Relaxed structures: Fm-3m NbN(100) on P3121 B2O3(01-11)

8 cells of NbN(100) on 2 of B2O3(01-11), with [001] along [2-1-10]; the film is strained by +2.2% and −1.8% in the plane and +0.2% along its normal. The learned potential PET-MAD placed the film on the substrate, for up to three pairs of terminations. DFT then relaxed up to 6 Å on each side of the interface, with the rest of the substrate held and the rest of the film rigid, and the same atoms of each slab alone.

The interface (60 B, 48 N, 48 Nb and 90 O atoms), relaxed in r2SCAN+rVV10:
246
Lattice="4.3238 0 0 0 18.0125 0 0 0 43.2" pbc="T T F"
O 2.57 7.675 6.906
O 0.408 16.682 6.906
O 0.463 1.024 7.195
O 2.625 10.03 7.195
O 4.031 5.937 7.433
B 1.991 8.814 7.352
O 1.869 14.944 7.433
B 4.153 17.82 7.352
O 1.55 4.587 7.74
O 3.712 13.593 7.74
B 0.189 4.744 7.819
B 2.351 13.751 7.819
B 3.13 6.853 7.854
B 0.968 15.86 7.854
O 3.711 3.671 8.142
O 1.549 12.678 8.142
B 2.34 3.559 8.154
O 0.888 8.745 8.187
B 0.178 12.565 8.154
O 3.05 17.751 8.187
B 0.723 1.622 8.406
B 2.885 10.628 8.406
O 1.827 2.389 8.614
O 3.988 11.395 8.614
O 2.824 7.083 9.186
O 0.662 16.089 9.186
B 3.348 0.27 9.408
B 1.186 9.276 9.408
O 0.051 1.181 9.533
O 2.213 10.187 9.533
O 0.146 5.863 10.334
O 2.308 14.869 10.334
B 3.411 6.724 10.369
B 1.249 15.73 10.369
O 0.484 8.847 10.492
O 2.646 17.853 10.492
O 1.846 4.427 10.953
O 4.008 13.433 10.953
B 0.813 5.228 11.343
B 2.975 14.235 11.343
O 3.703 3.112 11.395
B 2.342 3.252 11.436
O 1.541 12.118 11.395
B 0.18 12.258 11.436
O 2.838 7.156 11.545
O 0.677 16.162 11.545
B 0.172 2.049 11.73
B 2.334 11.055 11.73
B 2.959 0.071 11.802
O 1.535 2.202 11.784
B 0.797 9.078 11.802
O 3.697 11.209 11.784
O 4 0.864 12.195
O 1.838 9.87 12.195
O 0.524 5.508 12.654
B 3.355 7.589 12.745
O 2.686 14.514 12.654
B 1.193 16.595 12.745
O 0.103 8.443 12.801
O 2.265 17.449 12.801
O 2.265 4.308 13.745
O 0.103 13.314 13.745
B 1.193 5.161 13.802
B 3.355 14.168 13.802
O 2.686 7.243 13.892
O 0.524 16.249 13.892
O 4 2.881 14.351
O 1.838 11.887 14.351
B 2.959 3.673 14.745
B 0.797 12.679 14.745
O 1.535 1.542 14.762
B 0.172 1.696 14.816
O 3.697 10.548 14.762
B 2.334 10.702 14.816
O 0.647 5.597 14.976
O 2.809 14.603 14.976
B 2.334 0.492 15.136
B 0.172 9.498 15.136
O 3.697 0.645 15.19
B 2.959 7.521 15.207
O 1.535 9.652 15.19
B 0.797 16.527 15.207
O 4 8.313 15.601
O 1.838 17.319 15.601
O 2.686 3.951 16.059
O 0.524 12.957 16.059
B 1.193 6.032 16.15
O 2.265 6.886 16.207
B 3.355 15.039 16.15
O 0.103 15.892 16.207
O 0.103 2.751 17.151
B 3.355 3.604 17.207
O 2.265 11.757 17.151
B 1.193 12.611 17.207
O 0.524 5.686 17.298
O 2.686 14.692 17.298
O 1.838 1.324 17.756
O 4 10.33 17.756
B 0.749 2.054 18.113
O 3.693 17.971 18.101
B 2.328 0.121 18.19
O 1.538 9.006 18.222
B 2.96 11.124 18.174
B 0.174 9.164 18.264
O 2.836 4.032 18.415
O 0.649 13.059 18.372
B 0.167 16.915 18.46
O 1.529 17.061 18.497
B 0.831 5.952 18.611
B 2.341 7.961 18.585
O 3.704 8.114 18.648
B 2.957 14.963 18.609
O 1.852 6.757 19.015
O 3.996 15.762 19
O 0.386 2.272 19.422
O 2.706 11.39 19.489
B 1.193 13.486 19.546
B 3.432 4.444 19.585
O 0.182 5.283 19.623
O 2.26 14.352 19.615
O 2.174 0.972 20.271
B 1.125 1.843 20.465
O 0.068 10.181 20.707
B 3.345 11.06 20.688
O 0.502 13.164 20.678
O 2.858 4.077 20.789
O 4.014 17.781 21.089
B 2.898 0.502 21.335
O 1.813 8.797 21.369
O 1.562 16.522 21.587
B 0.189 16.612 21.565
O 0.872 2.352 21.713
O 3.652 7.365 21.677
B 2.289 7.598 21.738
B 0.693 9.548 21.799
O 2.807 11.61 21.809
B 2.347 15.427 21.905
B 0.74 13.506 21.978
O 3.714 15.596 21.985
B 3.16 4.265 22.113
B 0.152 6.385 22.13
O 1.508 6.55 22.187
O 1.816 14.278 22.329
B 1.977 2.239 22.517
O 2.688 1.065 22.561
O 4.036 5.165 22.634
O 2.569 3.377 23.016
B 3.213 12.086 23.026
O 4.296 13.043 23.003
O 0.351 9.656 23.072
N 0.364 2.795 25.143
N 0.33 7.269 25.061
Nb 0.367 9.483 25.126
N 2.523 9.515 25.082
N 0.357 16.214 25.087
N 2.505 0.579 25.221
N 2.484 5.162 25.155
N 0.392 11.691 25.222
Nb 2.549 11.711 25.245
N 2.518 13.994 25.217
Nb 0.34 13.842 25.316
Nb 0.341 0.394 25.398
Nb 2.532 3.01 25.354
Nb 0.322 5.055 25.358
Nb 2.496 7.348 25.385
Nb 2.52 16.363 25.388
Nb 2.508 9.435 27.319
Nb 2.506 0.356 27.407
N 0.347 0.697 27.448
Nb 0.358 2.925 27.374
Nb 2.502 4.882 27.373
N 0.345 5.189 27.438
N 2.507 7.165 27.431
Nb 0.344 7.433 27.367
N 0.346 9.663 27.374
Nb 0.333 11.908 27.383
Nb 2.536 13.854 27.406
N 0.374 14.186 27.417
N 2.524 16.101 27.439
Nb 0.362 16.421 27.361
N 2.519 2.622 27.46
N 2.492 11.635 27.487
Nb 0.357 0.344 29.624
N 2.519 0.671 29.605
N 0.358 2.61 29.591
Nb 2.52 2.922 29.637
Nb 0.349 4.854 29.622
N 2.512 5.163 29.575
N 0.348 7.14 29.576
Nb 2.51 7.416 29.642
Nb 0.361 9.378 29.602
N 2.522 9.658 29.581
N 0.369 11.654 29.611
Nb 2.532 11.941 29.622
Nb 0.343 13.901 29.575
N 2.502 14.18 29.609
N 0.348 16.131 29.562
Nb 2.511 16.437 29.629
N 0.345 0.5 31.777
Nb 2.506 0.5 31.777
Nb 0.345 2.751 31.777
N 2.506 2.751 31.777
N 0.345 5.003 31.777
Nb 2.506 5.003 31.777
Nb 0.345 7.254 31.777
N 2.506 7.254 31.777
N 0.345 9.506 31.777
Nb 2.506 9.506 31.777
Nb 0.345 11.758 31.777
N 2.506 11.758 31.777
N 0.345 14.009 31.777
Nb 2.506 14.009 31.777
Nb 0.345 16.261 31.777
N 2.506 16.261 31.777
N 2.507 0.51 33.94
N 0.345 2.762 33.94
N 2.507 5.013 33.94
N 0.345 7.265 33.94
N 2.507 9.517 33.94
N 0.345 11.768 33.94
N 2.507 14.02 33.94
N 0.345 16.271 33.94
Nb 0.347 0.51 34.128
Nb 2.509 2.762 34.128
Nb 0.347 5.013 34.128
Nb 2.509 7.265 34.128
Nb 0.347 9.516 34.128
Nb 2.509 11.768 34.128
Nb 0.347 14.019 34.128
Nb 2.509 16.271 34.128
Nb 2.513 0.5 36.048
Nb 0.351 2.752 36.048
Nb 2.513 5.004 36.048
Nb 0.351 7.255 36.048
Nb 2.513 9.507 36.048
Nb 0.351 11.758 36.048
Nb 2.513 14.01 36.048
Nb 0.351 16.262 36.048
N 0.352 0.502 36.325
N 2.514 2.754 36.325
N 0.352 5.006 36.325
N 2.514 7.257 36.325
N 0.352 9.509 36.325
N 2.514 11.76 36.325
N 0.352 14.012 36.325
N 2.514 16.264 36.325

The strained slab of Fm-3m NbN(100) alone (48 N and 48 Nb atoms), relaxed in r2SCAN+rVV10:
96
Lattice="4.3238 0 0 0 18.0125 0 0 0 25.6" pbc="T T F"
N 2.378 0.551 7.151
N 0.216 2.743 7.153
N 2.377 5.053 7.152
N 0.215 7.246 7.153
N 2.378 9.557 7.153
N 0.216 11.749 7.154
N 2.378 14.06 7.153
N 0.216 16.253 7.153
Nb 0.216 0.45 7.453
Nb 2.377 2.841 7.453
Nb 0.215 4.953 7.454
Nb 2.376 7.344 7.454
Nb 0.215 9.455 7.454
Nb 2.377 11.848 7.454
Nb 0.216 13.959 7.454
Nb 2.377 16.353 7.453
Nb 2.375 0.375 9.446
Nb 0.212 2.923 9.446
Nb 2.374 4.878 9.446
Nb 0.21 7.426 9.447
Nb 2.375 9.381 9.447
Nb 0.21 11.929 9.447
Nb 2.375 13.884 9.446
Nb 0.211 16.432 9.446
N 0.212 0.691 9.503
N 2.373 2.607 9.504
N 0.21 5.194 9.504
N 2.372 7.11 9.504
N 0.212 9.697 9.504
N 2.372 11.613 9.505
N 0.212 14.2 9.503
N 2.373 16.117 9.504
N 2.365 0.673 11.644
N 0.2 2.625 11.644
N 2.366 5.176 11.645
N 0.202 7.128 11.645
N 2.366 9.679 11.645
N 0.201 11.632 11.645
N 2.367 14.182 11.644
N 0.203 16.135 11.645
Nb 0.202 0.369 11.699
Nb 2.361 2.93 11.703
Nb 0.204 4.872 11.7
Nb 2.363 7.433 11.702
Nb 0.203 9.375 11.7
Nb 2.362 11.937 11.703
Nb 0.205 13.879 11.699
Nb 2.364 16.439 11.703
N 0.202 0.511 13.843
Nb 2.364 0.511 13.843
Nb 0.202 2.763 13.843
N 2.364 2.763 13.843
N 0.202 5.014 13.843
Nb 2.364 5.014 13.843
Nb 0.202 7.266 13.843
N 2.364 7.266 13.843
N 0.202 9.517 13.843
Nb 2.364 9.517 13.843
Nb 0.202 11.769 13.843
N 2.364 11.769 13.843
N 0.202 14.021 13.843
Nb 2.364 14.021 13.843
Nb 0.202 16.272 13.843
N 2.364 16.272 13.843
N 2.364 0.522 16.006
N 0.202 2.773 16.006
N 2.364 5.025 16.006
N 0.202 7.277 16.006
N 2.364 9.528 16.006
N 0.202 11.78 16.006
N 2.364 14.031 16.006
N 0.202 16.283 16.006
Nb 0.204 0.522 16.194
Nb 2.366 2.773 16.194
Nb 0.204 5.025 16.194
Nb 2.366 7.276 16.194
Nb 0.204 9.528 16.194
Nb 2.366 11.779 16.194
Nb 0.204 14.031 16.194
Nb 2.366 16.283 16.194
Nb 2.37 0.512 18.114
Nb 0.208 2.764 18.114
Nb 2.37 5.015 18.114
Nb 0.208 7.267 18.114
Nb 2.37 9.518 18.114
Nb 0.208 11.77 18.114
Nb 2.37 14.021 18.114
Nb 0.208 16.273 18.114
N 0.21 0.514 18.391
N 2.372 2.766 18.391
N 0.21 5.017 18.391
N 2.372 7.269 18.391
N 0.21 9.52 18.391
N 2.372 11.772 18.391
N 0.21 14.023 18.391
N 2.372 16.275 18.391
